Relaxed structures: amorphous Al73La27 oxynitride with 32% N

A learned potential made each cell by melting and quenching, and DFT then relaxed it at 0 K.

A cell of the glass, with its volume free (Al32La12N18O39), relaxed in r2SCAN+rVV10:
101
Lattice="10.986 0 0 0 10.986 0 0 0 10.986" pbc="T T T"
Al 10.582 0.695 0.043
N 9.601 2.239 0.071
O 3.557 6.686 0.254
O 9.526 10.206 0.354
Al 2.727 3.604 0.558
N 4.5 4.017 0.826
O 4.566 0.906 0.904
La 0.543 8.672 1.039
Al 5.697 10.563 1.068
O 0.769 0.229 1.298
Al 6.522 4.077 1.459
O 4.804 9.075 1.467
Al 4.325 5.753 1.561
Al 9.371 2.582 1.847
La 8.259 6.623 1.8
O 2.289 2.633 1.867
Al 8.651 10.197 1.903
N 6.08 5.835 2.136
N 8.663 4.273 2.308
N 6.881 10.309 2.435
Al 1.226 1.437 2.49
O 9.421 8.73 2.486
O 8.936 0.868 2.582
N 6.627 2.532 2.766
O 0.522 6.972 2.838
O 10.839 2.485 2.893
La 4.256 2.111 3.152
Al 5.412 9.28 3.214
N 3.575 5.917 3.332
O 2.306 8.818 3.32
Al 7.299 0.864 3.417
Al 2.111 7.132 3.737
Al 7.61 3.756 3.809
Al 5.431 6.31 3.807
Al 10.244 7.838 3.775
O 4.481 10.72 3.763
N 1.844 0.768 4.119
La 10.721 4.532 4.133
O 9.221 6.521 4.273
Al 2.83 10.193 4.262
N 5.474 7.981 4.542
O 2.69 3.397 4.698
O 6.416 4.968 4.693
La 10.221 0.719 4.755
O 10.613 9.124 4.807
Al 3.012 5.074 4.928
O 7.835 0.119 4.97
N 8.709 3.162 5.126
N 1.63 6.198 5.316
O 5.186 2.418 5.444
Al 1.962 2.022 5.495
O 0.354 2.667 5.726
O 3.25 9.654 5.933
Al 5.628 3.99 5.991
Al 4.794 8.643 6.178
O 4.24 5.059 6.289
La 8.217 6.048 6.373
Al 10.243 9.084 6.49
Al 7.448 10.328 6.573
Al 7.942 2.557 6.664
O 8.543 8.864 6.857
N 10.935 10.721 6.869
Al 0.837 6.256 6.989
La 4.834 0.814 7.143
O 2.443 1.44 7.095
Al 10.624 3.409 7.121
N 10.33 5.166 7.054
N 5.837 9.762 7.126
O 6.902 3.909 7.189
O 7.217 1.078 7.282
O 0.24 7.902 7.36
O 4.134 7.664 7.585
O 9.401 2.281 7.779
Al 3.892 5.964 7.773
La 1.896 9.548 7.85
Al 10.161 0.643 8.173
O 0.763 3.081 8.441
N 2.166 5.76 8.404
O 8.041 6.209 8.645
Al 1.881 1.575 8.788
O 8.861 10.781 8.895
O 5.042 5.283 8.992
Al 1.896 4.131 9.188
O 3.272 0.141 9.251
O 0.491 0.6 9.433
O 5.341 2.175 9.416
La 8.467 8.55 9.512
Al 6.665 5.836 9.646
La 7.587 1.429 9.837
N 2.818 2.715 9.928
La 9.628 4.836 10.004
O 1.84 8.251 10.04
Al 5.245 3.827 10.095
La 4.633 8.622 10.122
Al 2.161 6.517 10.17
Al 4.032 1.346 10.306
O 6.54 7.41 10.409
O 6.376 10.378 10.447
N 7.028 4.282 10.606
O 1.567 4.884 10.827
N 9.808 6.96 10.92

A cell of the glass, with its volume free (Al33La12N19O39), relaxed in r2SCAN+rVV10:
103
Lattice="11.0465 0 0 0 11.0465 0 0 0 11.0465" pbc="T T T"
N 6.475 8.136 0.024
O 2.039 9.835 0.355
La 6.179 3.251 0.526
Al 5.915 6.45 0.62
O 7.42 5.495 0.885
N 4.02 5.717 0.891
Al 2.23 5.2 1.115
N 4.613 9.934 1.081
N 2.092 3.38 1.21
Al 0.463 0.822 1.373
La 0.051 8.071 1.398
Al 6.035 8.765 1.719
Al 9.206 3.198 1.756
O 10.616 10.402 1.875
Al 2.905 9.977 1.981
O 2.124 0.677 2.079
N 4.788 1.799 2.054
O 1.087 6.141 2.121
O 10.452 1.968 2.272
N 7.571 2.482 2.265
Al 3 2.293 2.433
N 5.758 7.129 2.524
Al 4.517 5.771 2.635
Al 5.315 0.086 2.7
O 8.911 7.677 2.667
La 8.631 0.414 2.833
O 1.886 8.799 2.827
N 6.819 9.918 2.861
O 5.535 4.368 2.955
O 9.564 4.346 3.09
Al 6.103 2.715 3.387
La 7.696 5.671 3.38
O 3.924 10.343 3.597
O 3.258 6.396 3.66
Al 8.001 8.741 3.742
Al 1.525 6.274 3.814
O 2.871 2.601 4.216
O 6.024 1.095 4.332
La 0.607 9.749 4.429
La 4.514 8.188 4.546
La 10.67 3.026 4.632
O 1.218 4.75 4.607
O 9.277 9.652 4.566
O 8.909 1.234 5.046
O 0.819 7.413 4.956
O 6.987 7.935 4.952
N 6.931 3.424 5.187
Al 2.666 4.017 5.277
Al 7.263 1.619 5.562
La 3.894 0.65 5.707
N 4.133 5.006 5.731
O 1.621 0.234 5.915
Al 5.426 3.884 6.222
O 8.185 5.931 6.345
O 4.481 9.568 6.46
Al 8.048 4.138 6.58
Al 7.161 7.464 6.604
Al 1.043 7.473 6.723
La 9.051 10.382 6.833
N 9.76 3.61 6.911
O 1.761 3.66 6.894
O 2.832 7.467 6.938
O 0.425 9.123 6.896
N 4.411 2.53 7.14
Al 3.961 6.119 7.105
N 7.009 0.99 7.298
N 5.59 7.045 7.504
Al 1.109 10.654 7.498
Al 0.234 4.333 7.627
Al 9.264 6.516 7.684
N 8.47 8.211 7.682
N 6.609 4.054 7.795
N 0.067 6.232 7.82
O 10.711 0.457 7.944
Al 4.419 8.609 7.945
Al 5.956 2.354 8.095
Al 3.128 3.473 8.054
O 3.504 5.162 8.531
Al 6.444 5.686 8.601
O 2.324 10.376 8.735
Al 6.627 0.11 8.908
O 8.2 5.921 9.124
O 5.342 9.94 9.053
La 9.622 2.072 9.208
O 0.335 3.838 9.338
O 2.771 2.646 9.542
O 8.199 10.731 9.531
N 3.647 7.992 9.629
O 5.845 1.561 9.706
Al 0.409 6.411 9.691
O 0.527 8.188 9.911
Al 2.079 8.996 9.864
La 8.521 8.509 10.029
O 5.548 5.648 10.063
Al 3.675 6.105 10.106
O 1.847 5.81 10.5
Al 4.954 8.97 10.529
La 3.421 0.718 10.583
Al 1.36 3.05 10.587
O 0.571 1.442 10.772
Al 8.742 5.206 10.751
O 10.062 6.376 10.822
N 8.925 3.433 10.997

A cell of the glass, with its volume free (Al32La12N18O39), relaxed in r2SCAN+rVV10:
101
Lattice="11.0223 0 0 0 11.0223 0 0 0 11.0223" pbc="T T T"
O 4.396 6.382 0.28
N 7.109 0.639 0.551
O 5.276 9.515 0.615
La 4.15 3.877 0.651
La 3.221 10.758 0.667
N 1.432 3.6 0.807
O 6.43 3.048 1.201
N 8.091 5.971 1.23
Al 8.406 10.47 1.19
O 1.074 10.332 1.333
O 7.788 8.843 1.477
Al 5.983 1.419 1.843
N 4.146 1.363 1.991
Al 4.048 6.728 1.976
O 10.373 8.139 2.056
Al 8.764 7.492 2.18
Al 0.834 3.487 2.509
O 3.728 5.087 2.533
La 8.819 2.801 2.627
O 5.759 6.968 2.561
N 3.174 8.165 2.601
O 8.956 0.091 2.747
O 10.463 4.577 2.821
Al 7.076 5.823 2.89
La 5.319 9.278 3.071
O 0.205 1.863 3.161
La 0.241 9.941 3.326
N 6.276 0.942 3.588
Al 4.478 1.566 3.825
O 1.977 3.445 3.834
O 6.792 4.404 3.834
N 8.453 6.732 3.849
Al 7.767 0.076 4.152
Al 3.344 4.549 4.158
Al 9.738 5.306 4.333
Al 2.763 7.651 4.335
O 7.253 9.422 4.419
Al 1.286 1.808 4.624
O 9.205 3.638 4.824
O 1.225 8.381 4.822
N 3.113 0.751 4.922
N 4.466 3.212 4.881
Al 8.139 8.076 5.084
O 3.953 8.758 5.144
N 3.07 6.013 5.231
Al 6.108 3.895 5.395
O 9.72 8.983 5.435
O 0.334 0.392 5.56
N 8.573 0.725 5.663
N 10.549 5.981 5.809
Al 10.995 7.74 5.834
Al 3.417 2.273 6.029
Al 3.487 10.25 5.998
Al 8.747 2.56 6.102
O 1.68 2.713 6.205
Al 9.869 10.629 6.204
O 6.993 2.682 6.275
O 7.427 7.557 6.584
La 4.935 7.103 6.767
O 6.03 4.96 6.885
La 1.489 5.152 6.915
O 5.087 10.229 6.912
La 6.763 0.663 7.347
O 3.807 1.781 7.606
O 0.135 7.865 7.565
N 2.564 9.938 7.621
O 9.443 2.918 7.672
La 1.14 1.018 7.801
La 8.921 6.299 7.817
O 9.852 10.534 7.974
O 2.583 6.955 8.073
Al 1.622 8.48 8.245
Al 4.254 9.672 8.422
Al 5.965 4.375 8.61
N 0.875 3.272 9.106
O 4.368 4.983 9.114
N 4.741 8.029 9.053
Al 4.48 1.792 9.166
Al 8.973 9.657 9.236
N 6.096 2.599 9.271
Al 10.006 3.374 9.271
O 7.272 10.086 9.25
O 4.759 0.03 9.523
O 7.275 5.308 9.493
O 8.957 7.935 9.531
Al 3.563 6.549 9.626
N 10.183 5.271 9.875
O 1.036 9.042 9.88
O 1.033 0.747 10.177
O 3.284 2.039 10.377
Al 0.909 4.669 10.372
O 1.907 6.105 10.403
Al 1.559 2.352 10.539
Al 6.155 10.541 10.517
Al 7.239 2.354 10.721
N 8.896 3.068 10.778
Al 8.557 4.916 10.813
La 6.481 7.457 10.774
Al 0.326 10.369 10.808
O 9.606 10.267 10.852
La 10.896 7.322 10.971

A cell of the glass, with its volume free (Al32La12N18O39), relaxed in r2SCAN+rVV10:
101
Lattice="10.9044 0 0 0 10.9044 0 0 0 10.9044" pbc="T T T"
O 6.612 2.609 0.301
La 4.851 9.505 0.276
O 8.251 9.602 0.481
La 8.331 1.13 0.591
O 3.931 3.378 0.639
O 1.679 4.809 0.621
N 5.94 5.353 1.002
Al 7.358 6.517 1.106
O 3.534 7.762 1.069
La 1.383 10.638 1.196
O 10.547 8.539 1.312
O 3.666 0.217 1.388
Al 5.608 3.59 1.384
O 9.45 3.006 1.532
Al 2.475 3.641 1.617
Al 10.576 6.718 1.615
O 1.357 2.25 1.719
O 6.375 7.973 1.703
Al 9.236 9.594 1.974
N 8.858 6.153 2.177
N 6.41 0.083 2.35
N 10.06 0.346 2.335
Al 4.834 1.044 2.479
Al 9.096 4.352 2.65
La 4.564 6.564 2.692
Al 10.788 2.164 2.78
N 5.281 2.79 2.957
Al 6.568 9.279 2.969
O 2.635 4.548 3.132
O 0.77 6.658 3.116
O 10.735 4.047 3.277
N 8.411 8.953 3.492
N 1.685 9.598 3.481
Al 8.321 7.113 3.73
O 4.776 8.996 3.815
O 7.956 3.923 3.895
Al 1.09 5.045 3.95
O 4.029 0.798 4.076
Al 3.277 10.171 4.116
Al 1.47 7.932 4.204
La 7.027 1.631 4.427
O 0.335 1.767 4.517
N 6.652 7.028 4.511
La 10.423 10.327 4.677
La 3.635 3.087 4.804
O 3.011 7.215 4.921
O 9.289 6.269 4.997
Al 8.324 4.788 5.396
Al 4.328 8.34 5.457
O 0.418 8.158 5.647
O 9.026 1.019 5.744
Al 7.059 8.588 5.707
N 1.381 4.965 5.755
O 3.369 9.753 5.907
O 6.684 10.347 5.88
Al 10.343 2.209 5.998
Al 5.973 6.178 6.04
O 5.672 2.499 6.193
N 4.436 5.116 6.151
N 9.455 3.748 6.293
Al 9.928 7.284 6.321
Al 2.804 5.963 6.355
O 8.657 8.497 6.462
O 3.125 1.871 6.683
N 5.575 7.894 6.702
N 7.153 4.943 6.829
Al 0.057 4.541 6.954
Al 5.562 4.026 7.157
La 4.806 0.464 7.263
O 10.747 10.669 7.42
N 0.359 2.643 7.68
O 10.252 6.172 7.688
La 8.384 10.682 7.687
Al 8.333 3.623 7.789
O 2.492 6.96 7.789
La 1.832 9.274 7.801
Al 2.135 2.319 7.984
N 7.704 1.968 8.431
Al 5.288 8.272 8.436
Al 0.219 0.986 8.626
O 4.056 9.485 8.78
O 1.947 0.76 8.881
O 2.504 3.624 9.104
N 5.487 4.147 9.066
O 6.667 9.274 9.101
O 9.134 4.36 9.216
O 9.53 8.62 9.23
O 4.795 1.64 9.349
Al 9.362 6.113 9.372
Al 6.368 2.525 9.471
O 4.95 6.996 9.574
Al 4.025 3.195 9.803
Al 6.044 5.676 10.008
Al 7.956 8.508 10.018
O 1.423 8.855 10.113
O 10.361 1.112 10.178
La 2.569 6.533 10.163
N 7.708 6.681 10.157
Al 10.748 8.225 10.416
La 0.077 3.568 10.459
N 10.715 6.4 10.645

A cell of the glass, with its volume free (Al33La12N19O39), relaxed in r2SCAN+rVV10:
103
Lattice="11.0056 0 0 0 11.0056 0 0 0 11.0056" pbc="T T T"
La 6.498 7.883 0.4
O 9.334 8.076 0.359
O 6.948 10.466 0.419
N 10.639 5.316 0.565
Al 9.114 6.264 0.608
Al 10.144 0.552 0.739
La 4.858 0.664 0.679
N 9.36 2.225 0.655
N 0.966 0.47 0.915
La 3.986 4.331 1.021
O 6.619 2.456 1.136
Al 1.606 2.123 1.183
La 1.226 7.009 1.303
Al 10.283 3.698 1.382
O 3.239 2.017 1.86
N 9.323 10.439 1.891
Al 9.118 8.592 2.134
Al 8.089 2.402 2.157
N 8.237 6.51 2.231
Al 7.424 10.671 2.18
O 0.732 3.172 2.268
O 4.651 8.05 2.36
O 2.659 5.818 2.486
O 7.339 8.939 2.669
O 10.643 7.98 2.782
N 9.133 3.678 2.913
N 5.497 10.836 2.861
N 5.295 5.375 3.215
Al 3.984 6.651 3.183
Al 9.263 5.407 3.423
N 7.921 1.057 3.475
Al 6.858 6.321 3.48
Al 5.544 9.104 3.492
Al 9.644 0.222 3.561
La 2.493 0.544 3.688
O 10.943 5.166 3.838
Al 10.716 3.16 3.892
Al 6.13 1.104 4.008
N 0.082 1.233 4.051
O 5.314 2.589 4.129
O 1.776 9.309 4.117
Al 0.121 8.695 4.307
Al 4.868 4.159 4.563
O 6.213 7.673 4.576
O 9.698 9.765 4.58
O 8.081 5.759 4.781
O 3.448 7.043 4.912
O 4.347 9.517 5.073
O 3.264 3.981 5.338
Al 2.777 8.689 5.46
La 1.285 5.409 5.575
O 6.152 0.51 5.681
Al 5.07 6.914 5.716
N 0.014 7.516 5.665
Al 0.389 1.456 5.852
N 10.849 3.243 5.861
O 5.612 5.186 5.938
N 2.25 1.169 6.098
La 8.693 8.2 6.053
Al 7.374 5.179 6.336
Al 5.317 10.173 6.408
La 8.043 1.258 6.64
Al 3.202 2.698 6.555
O 8.021 3.629 6.862
O 10.349 0.429 6.952
O 6.704 9.285 6.974
N 2.057 9.118 7.114
O 4.836 2.665 7.283
Al 9.794 3.635 7.275
O 4.757 7.535 7.279
Al 0.612 7.897 7.345
Al 2.408 10.877 7.436
N 7.458 6.559 7.507
O 4.281 10.854 7.695
O 1.676 6.488 7.803
O 2.41 3.395 8.058
O 9.957 5.141 8.098
Al 6.369 7.938 8.192
Al 5.149 1.317 8.371
N 10.039 7.942 8.402
La 4.561 5.03 8.485
O 9.827 2.402 8.588
Al 8.903 6.452 8.648
Al 10.64 0.812 8.656
N 6.921 1.023 8.851
N 1.471 0.551 8.983
La 3.157 8.055 9.228
Al 2.412 2.127 9.332
O 7.376 8.902 9.409
La 0.957 4.937 9.468
O 5.371 7.299 9.607
O 4.073 1.746 9.708
Al 7.625 10.6 9.783
Al 10.15 8.868 9.95
O 9.615 10.714 9.863
La 7.682 3.183 10.123
O 5.555 4.291 10.21
O 8.138 5.944 10.202
O 0.87 8.919 10.41
N 2.831 5.943 10.512
Al 1.716 10.495 10.608
O 1.851 3.049 10.712
O 3.394 9.956 10.727

A cell of the glass, with its volume free (Al32La12N18O39), relaxed in r2SCAN+rVV10:
101
Lattice="10.9945 0 0 0 10.9945 0 0 0 10.9945" pbc="T T T"
La 4.23 9.677 0.324
O 10.18 2.466 0.35
O 10.064 10.607 0.424
N 4.921 1.066 0.474
O 8.355 5.659 0.788
Al 1.52 7.804 0.767
Al 3.669 2.287 0.859
Al 9.364 1.137 1.087
O 7.646 1.448 1.085
O 1.96 1.914 1.143
La 10.582 4.609 1.121
O 3.159 7.333 1.387
O 6.671 9.888 1.451
Al 6.222 0.591 1.619
N 5.469 5.76 1.752
O 0.407 8.305 2.052
Al 7.251 6.134 2.152
La 1.076 10.83 2.168
O 3.685 3.301 2.315
O 8.005 7.793 2.329
O 3.207 10.102 2.359
O 9.942 0.937 2.739
Al 2.01 2.877 2.727
Al 4.348 6.973 2.72
Al 4.829 4.462 2.897
Al 6.861 8.993 2.973
N 1.004 4.365 3.07
O 5.513 0.418 3.269
N 8.881 3.793 3.344
N 5.237 8.378 3.5
O 6.001 3.33 3.579
Al 4.335 9.987 3.68
O 1.998 1.498 3.77
O 3.717 5.583 3.835
Al 9.255 2.024 3.929
O 7.043 5.882 3.941
La 10.222 8.391 3.953
Al 10.463 4.211 4.176
Al 6.053 1.735 4.361
Al 7.437 4.254 4.439
Al 1.811 5.506 4.461
O 7.698 9.545 4.474
O 7.781 1.292 4.569
O 10.802 5.923 4.723
N 0.755 10.001 4.785
Al 2.092 0.374 5.056
N 10.389 2.668 5.268
N 3.461 10.132 5.292
N 2.138 7.015 5.558
Al 2.1 8.858 5.633
O 1.926 4.183 5.73
La 7.07 7.431 5.706
Al 7.247 10.844 5.7
N 5.623 0.934 5.954
O 6.636 3.58 5.964
O 8.618 5.307 6.101
Al 0.913 2.828 6.219
Al 10.111 6.188 6.326
O 9.492 7.911 6.435
O 1.813 1.31 6.517
La 3.982 5.212 6.589
Al 4.579 10.587 6.668
O 8.475 0.041 6.933
O 6.115 9.518 6.877
Al 5.775 2.398 7.045
La 10.817 10.79 7.09
La 8.772 3.252 7.171
O 5.774 6.558 7.283
Al 1.674 7.1 7.398
N 1.598 8.95 7.443
O 4.247 3.096 7.546
O 0.259 2.892 7.89
N 10.985 6.331 7.951
Al 9.757 7.71 8.274
N 6.943 2.099 8.388
Al 7.989 0.617 8.548
N 2.685 5.924 8.506
N 4.099 10.459 8.502
Al 5.734 9.536 8.683
Al 2.39 9.815 8.812
La 2.548 2.301 8.867
Al 6.435 6.836 8.872
O 9.54 1.306 9.005
O 1.172 0.236 9.086
N 8.264 7.076 9.116
O 10.088 9.221 9.111
Al 1.04 5.532 9.31
O 7.168 10.335 9.421
O 9.089 4.09 9.499
Al 10.417 2.802 9.594
O 6.407 5.233 9.73
N 5.543 8.088 9.85
O 0.839 3.921 10.044
Al 8.187 5.481 10.031
Al 0.207 10.137 10.146
La 6.398 2.839 10.435
O 3.945 3.458 10.531
La 4.083 5.871 10.596
N 1.811 9.282 10.638
O 0.883 6.387 10.904
La 8.191 8.812 10.907
